Relaxed structures: amorphous Ni46Fe33B21

A learned potential made each cell by melting and quenching, and DFT then relaxed it at 0 K.

A cell of the glass, with its volume free (B20Fe32Ni45), relaxed in r2SCAN:
97
Lattice="9.9208 0 0 0 9.9208 0 0 0 9.9208" pbc="T T T"
Fe 9.014 4.181 0.143
Ni 8.834 7.752 0.123
Ni 4.557 3.38 0.209
Fe 1.32 8.222 0.206
Fe 4.86 5.885 0.343
Fe 4.909 0.784 0.419
Fe 7.308 5.85 0.548
Ni 6.401 8.4 0.729
Ni 1.178 2.508 0.848
B 1.185 4.62 0.776
Fe 6.651 3.399 0.883
Ni 2.39 6.273 1.074
Ni 2.434 0.316 1.189
Fe 9.85 0.257 1.203
B 3.273 2.157 1.167
Fe 4.124 8.272 1.372
Ni 9.868 6.011 1.471
Ni 8.754 2.401 1.647
Fe 7.03 0.858 1.706
B 8.169 9.005 1.703
Ni 3.026 4.099 1.845
B 5.33 0.113 2.321
B 4.036 6.42 2.282
B 5.769 6.922 2.259
Ni 7.844 7.122 2.36
Ni 9.911 8.125 2.503
Ni 4.855 2.233 2.586
Fe 5.433 4.727 2.555
Fe 0.527 3.981 2.736
Fe 8.037 4.71 2.747
B 6.889 2.819 2.816
B 0.307 1.813 2.874
Ni 2.297 2.11 2.943
Fe 2.334 7.728 2.985
Ni 3.702 9.831 3.269
Fe 6.502 8.776 3.405
Fe 1.292 9.919 3.359
Fe 8.818 0.288 3.496
B 3.592 3.485 3.694
Ni 3.19 5.479 3.83
Ni 0.493 6.071 3.883
Fe 8.671 2.811 4.132
Ni 4.497 7.497 4.119
Fe 6.652 1.246 4.24
Ni 6.638 6.327 4.168
B 0.708 8.093 4.444
Fe 6.226 3.74 4.624
B 4.99 5.515 4.722
Ni 8.587 7.723 4.698
Ni 1.697 3.951 4.812
Fe 3.337 1.656 4.968
Fe 0.7 1.756 5.076
Ni 8.427 5.125 5.148
B 7.699 9.464 5.209
Ni 4.971 9.673 5.222
Ni 2.208 7.05 5.388
Ni 2.425 9.367 5.358
B 8.514 1.127 5.455
Fe 3.94 3.872 5.683
Ni 9.909 9.458 5.783
Ni 5.351 1.875 6.066
Ni 6.545 8.096 6.098
Ni 4.047 6.153 6.302
Fe 0.207 6.563 6.311
Ni 9.908 3.832 6.388
B 7.918 6.716 6.355
Fe 7.612 2.871 6.484
Ni 6.304 5.539 6.483
B 1.557 0.53 6.839
B 5.747 3.622 6.836
Ni 2.154 2.577 6.897
Ni 7.284 0.476 6.954
Fe 4.107 8.314 6.955
Ni 2.001 5.088 7.065
Ni 3.651 0.671 7.199
Fe 9.527 1.54 7.376
Ni 1.567 8.382 7.486
Fe 8.935 8.296 7.684
Ni 8.606 5.64 7.912
B 8.641 3.656 8.036
Ni 4.367 4.476 7.978
B 5.067 6.342 8.036
Fe 5.463 2.063 8.356
Ni 6.788 7.174 8.449
Ni 5.722 9.477 8.411
Fe 0.731 3.372 8.584
Fe 6.661 4.404 8.62
Ni 3.14 6.76 8.645
Ni 1.115 0.462 8.875
Fe 0.723 6.126 8.994
Ni 2.97 1.916 9.115
Ni 7.743 2.186 9.062
B 4.904 7.797 9.173
Ni 3.355 9.174 9.157
Ni 2.589 4.434 9.367
Fe 8.044 9.874 9.42
B 9.617 1.703 9.605

A cell of the glass, with its volume free (B22Fe34Ni47), relaxed in r2SCAN:
103
Lattice="10.1038 0 0 0 10.1038 0 0 0 10.1038" pbc="T T T"
B 9.465 2.985 0.037
Fe 7.289 2.244 0.164
Ni 0.644 8.849 0.195
Ni 9.169 5.222 0.256
B 2.728 2.761 0.377
B 6.32 6.322 0.448
Ni 2.745 7.175 0.375
Fe 8.333 9.885 0.357
Fe 1.049 1.353 0.468
Fe 5.886 0.288 0.571
Ni 1.083 3.831 0.742
Ni 3.67 1.092 0.871
B 2.176 9.753 1.047
B 9.07 1.606 1.054
Fe 3.154 4.902 1.219
Fe 0.844 6.245 1.403
Ni 5.788 4.586 1.468
Fe 8.096 3.661 1.728
Ni 3.855 8.877 1.681
Fe 9.143 7.99 1.817
Ni 7.596 6.067 2.015
Ni 5.066 6.815 1.992
Ni 5.623 2.37 2.1
Ni 6.818 8.698 2.111
Ni 10.013 0.169 2.23
Ni 2.999 2.747 2.507
Ni 1.459 8.417 2.495
Fe 10.078 2.689 2.556
Fe 7.613 1.051 2.667
Ni 2.357 0.499 2.838
Ni 4.954 0.389 3.005
Ni 1.492 4.6 2.982
Fe 2.83 6.674 3.127
B 5.108 8.431 3.184
Fe 4.187 4.707 3.322
B 6.005 5.683 3.321
Ni 9.088 4.75 3.555
Fe 6.773 3.88 3.722
Fe 9.978 6.861 3.653
B 4.602 2.748 3.866
B 9.506 0.81 4.022
Fe 7.501 7.036 4.109
Ni 8.814 9.041 4.067
Ni 3.506 8.928 4.268
Fe 1.152 1.879 4.366
B 1.574 7.676 4.442
B 0.441 3.815 4.472
Ni 4.931 6.917 4.516
Fe 6.303 9.336 4.643
Fe 1.146 9.621 4.705
B 7.909 0.628 4.782
Fe 3.584 1.159 4.849
Fe 8.784 2.568 4.821
Ni 6.09 1.764 4.873
Fe 2.744 3.513 5.081
Fe 1.28 5.665 5.091
B 3.376 5.668 5.116
Fe 4.988 4.288 5.469
Ni 8.964 5.542 5.863
Ni 6.537 6.064 6.04
Ni 2.741 7.509 6.011
Ni 7.307 3.757 6.119
Ni 0.163 7.735 6.072
B 5.098 0.373 6.208
Fe 9.646 0.628 6.227
Fe 7.897 8.186 6.328
Ni 0.518 3.623 6.434
B 4.482 6.341 6.51
Ni 1.866 1.489 6.559
Ni 5.339 8.393 6.63
Fe 7.201 0.53 6.759
B 1.188 9.332 6.756
Ni 4.422 2.298 6.864
B 8.728 2.444 6.905
Ni 3.252 9.714 6.913
Ni 2.674 5.231 7.021
B 0.545 5.789 7.047
B 2.554 3.204 7.272
B 7.43 5.134 7.54
Ni 5.167 4.658 7.758
Fe 6.662 2.636 8.005
Ni 8.971 6.493 8.062
Fe 8.986 3.985 8.249
Ni 3.787 7.254 8.192
Fe 1.428 7.742 8.226
Fe 9.286 8.978 8.239
Fe 6.273 6.763 8.263
Ni 1.088 0.261 8.409
Fe 5.08 0.39 8.368
Ni 6.932 8.98 8.51
Ni 9.028 1.467 8.633
Ni 3.05 1.666 8.735
Ni 0.974 2.856 8.654
B 7.128 0.766 8.91
Ni 3.026 4.098 9.039
Ni 1.053 5.526 8.982
Ni 3.125 9.339 9.399
Ni 6.983 4.721 9.476
Ni 4.617 5.737 9.781
B 9.861 7.105 9.753
Fe 4.973 3.016 9.856
Ni 7.847 7.452 10.049
Fe 5.207 8.13 9.987

A cell of the glass, with its volume free (B20Fe32Ni45), relaxed in r2SCAN:
97
Lattice="9.9131 0 0 0 9.9131 0 0 0 9.9131" pbc="T T T"
Fe 9.282 7.219 0.042
B 2.814 5.731 0.135
B 3.041 1.642 0.365
Fe 5.101 2.42 0.395
Ni 7.283 8.441 0.437
Ni 4.991 8.195 0.711
Fe 0.862 9.375 0.744
Ni 0.978 5.562 0.771
B 6.224 4.574 0.85
Fe 2.922 3.671 1.005
Ni 9.206 1.753 1.087
Ni 4.486 5.943 1.131
Ni 2.484 7.522 1.294
Ni 3.284 9.791 1.296
Ni 7.16 2.881 1.456
Fe 5.871 0.388 1.627
Fe 8.542 5.277 1.791
Ni 1.662 1.554 1.9
Fe 8.741 9.484 1.868
Ni 0.594 3.622 2.2
B 8.071 7.48 2.183
Fe 4.963 3.988 2.319
Ni 6.433 6.253 2.325
Ni 0.17 7.246 2.399
Ni 3.962 1.794 2.531
Fe 2.621 5.488 2.491
Fe 4.195 7.942 2.999
B 5.947 2.336 3.065
Fe 1.513 9.174 3.065
B 3.321 0.042 3.291
Ni 7.478 1.106 3.279
B 4.67 5.768 3.264
Fe 6.582 8.55 3.345
Fe 8.409 3.453 3.365
B 2.035 7.224 3.413
Ni 9.846 1.13 3.545
Ni 2.679 3.501 3.787
Fe 0.673 5.284 3.891
Fe 8.255 6.226 4.037
Fe 8.854 8.784 4.027
B 4.639 2.914 4.124
Fe 5.101 0.425 4.239
Ni 6.21 4.548 4.259
Ni 2.303 1.114 4.694
Fe 3.205 6.019 4.745
Fe 5.61 6.792 4.819
B 8.316 1.971 4.949
Ni 0.43 3.024 4.859
B 0.766 9.617 4.896
Ni 0.746 7.525 4.969
Fe 3.085 8.561 5.02
Ni 6.279 2.288 5.209
Ni 7.396 0.141 5.525
Ni 8.171 3.906 5.689
B 7.19 5.663 5.783
Ni 3.896 3.013 5.92
Ni 1.888 4.38 6.016
Ni 5.4 8.84 6.042
Fe 9.676 1.052 6.072
Ni 9.752 5.597 6.111
Ni 7.754 7.59 6.08
B 9.338 8.901 6.069
B 4.132 7.109 6.354
Fe 3.842 0.81 6.723
Fe 6.058 4.156 6.789
Fe 2.034 6.712 6.806
Ni 1.336 9.32 6.824
Ni 1.712 2.083 6.909
Ni 3.892 5.132 7.006
B 6.304 0.395 7.314
Ni 7.782 2.001 7.252
Fe 5.915 6.487 7.298
Fe 9.794 3.476 7.408
Ni 9.69 7.471 7.52
Ni 3.514 8.607 7.544
Ni 5.467 2.147 7.798
Fe 8.149 5.527 7.822
Ni 8.185 9.372 7.761
B 7.648 7.512 8.299
Ni 5.941 8.594 8.375
Ni 9.787 1.104 8.515
Ni 3.279 2.642 8.548
Fe 1.72 4.82 8.469
B 0.343 9.039 8.669
Ni 4.003 6.768 8.842
Ni 2.205 0.352 8.87
Ni 6.963 3.685 9.028
Ni 1.666 7.513 9.007
Fe 4.638 4.465 9.131
Ni 4.57 0.383 9.202
B 8.604 2.563 9.178
Fe 7.138 1.007 9.456
Fe 6.562 6.24 9.627
B 3.32 8.616 9.559
Fe 1.085 2.729 9.653
Ni 9.194 4.374 9.65
B 8.865 9.643 9.726

A cell of the glass, with its volume free (B22Fe34Ni47), relaxed in r2SCAN:
103
Lattice="10.0985 0 0 0 10.0985 0 0 0 10.0985" pbc="T T T"
Ni 4.982 4.483 0.232
Ni 7.7 5.029 0.325
Ni 5.196 1.987 0.382
Ni 2.382 4.22 0.393
B 3.071 2.372 0.473
Ni 5.114 8.914 0.803
Ni 7.64 1.307 0.908
Ni 0.999 2.419 1.019
Fe 10.013 4.929 1.129
Ni 7.999 7.411 1.052
B 3.332 9.665 1.079
B 7.049 9.517 1.211
Ni 1.394 9.934 1.174
Ni 9.16 9.398 1.327
Ni 5.973 6.31 1.377
Ni 2.748 7.749 1.41
Fe 0.336 7.412 1.476
B 9.751 1.133 1.718
B 1.733 5.914 1.702
Ni 6.593 3.518 1.926
Ni 3.676 5.564 1.93
Ni 3.125 1.238 2.156
Fe 4.235 3.283 2.205
Ni 8.934 2.836 2.348
Ni 5.784 0.869 2.531
B 4.569 7.229 2.478
Fe 8.002 5.647 2.684
Fe 6.428 8.252 2.718
Fe 1.767 4.035 2.815
Fe 3.859 9.093 3.039
Fe 8.078 0.121 3.161
B 0.57 6.14 3.173
Ni 0.849 1.655 3.26
B 7.24 2.163 3.322
Ni 8.956 7.757 3.375
Ni 5.532 5.418 3.516
Fe 0.853 9.225 3.52
Fe 2.588 6.806 3.69
B 3.689 4.586 3.795
Ni 9.782 4.514 3.865
B 2.41 0.523 3.956
B 5.69 9.574 4.09
Ni 7.576 3.943 4.234
Ni 5.415 3.017 4.256
Ni 4.266 0.867 4.447
Fe 2.873 2.773 4.563
Fe 4.869 7.578 4.686
Ni 9.013 2.046 4.785
B 0.729 2.984 4.896
Ni 7.166 8.423 4.916
Fe 6.787 0.938 5.04
Fe 1.658 5.012 5.095
Fe 0.629 7.314 5.056
Fe 9.199 9.696 5.203
Ni 2.758 9.023 5.396
Ni 1.215 0.999 5.509
Ni 4.011 5.498 5.494
Fe 8.403 6.375 5.451
Fe 6.324 5.044 5.792
B 2.656 6.894 5.819
B 5.215 1.804 5.908
B 0.885 9.13 6.056
Fe 9.32 4.068 6.184
Fe 5.147 9.534 6.202
B 8.296 1.153 6.479
Ni 4.445 3.45 6.503
Ni 7.075 2.872 6.568
Ni 1.827 3.21 6.714
Fe 3.302 1.235 6.848
Ni 6.283 7.172 6.784
Fe 7.388 9.417 7.021
Ni 0.19 5.943 7.167
Ni 4.028 7.462 7.184
Ni 9.541 8.268 7.241
Ni 9.962 1.989 7.367
Ni 2.571 5.402 7.437
Ni 1.725 7.76 7.359
B 3.415 9.351 7.521
B 9.295 0.093 7.706
B 7.965 7.313 7.711
Ni 1.369 0.001 7.787
Fe 7.757 5.189 7.761
Fe 5.519 1.323 7.878
B 8.531 3.244 8.007
Ni 5.155 5.265 7.976
Ni 7.813 1.327 8.485
Ni 5.417 8.967 8.543
Fe 3.865 3.188 8.663
Fe 0.525 4.184 8.686
Ni 1.812 2.111 8.907
Fe 6.603 3.371 9.076
B 3.437 5.18 9.152
Ni 6.678 6.857 9.207
Fe 9.262 6.519 9.257
Fe 2.831 8.581 9.343
Fe 7.93 9.037 9.304
Fe 3.677 0.595 9.358
Fe 0.384 8.564 9.452
Fe 9.913 0.829 9.642
Ni 1.727 6.375 9.634
Fe 4.364 6.848 9.735
B 6.26 0.288 9.823
Ni 8.969 3.064 9.932
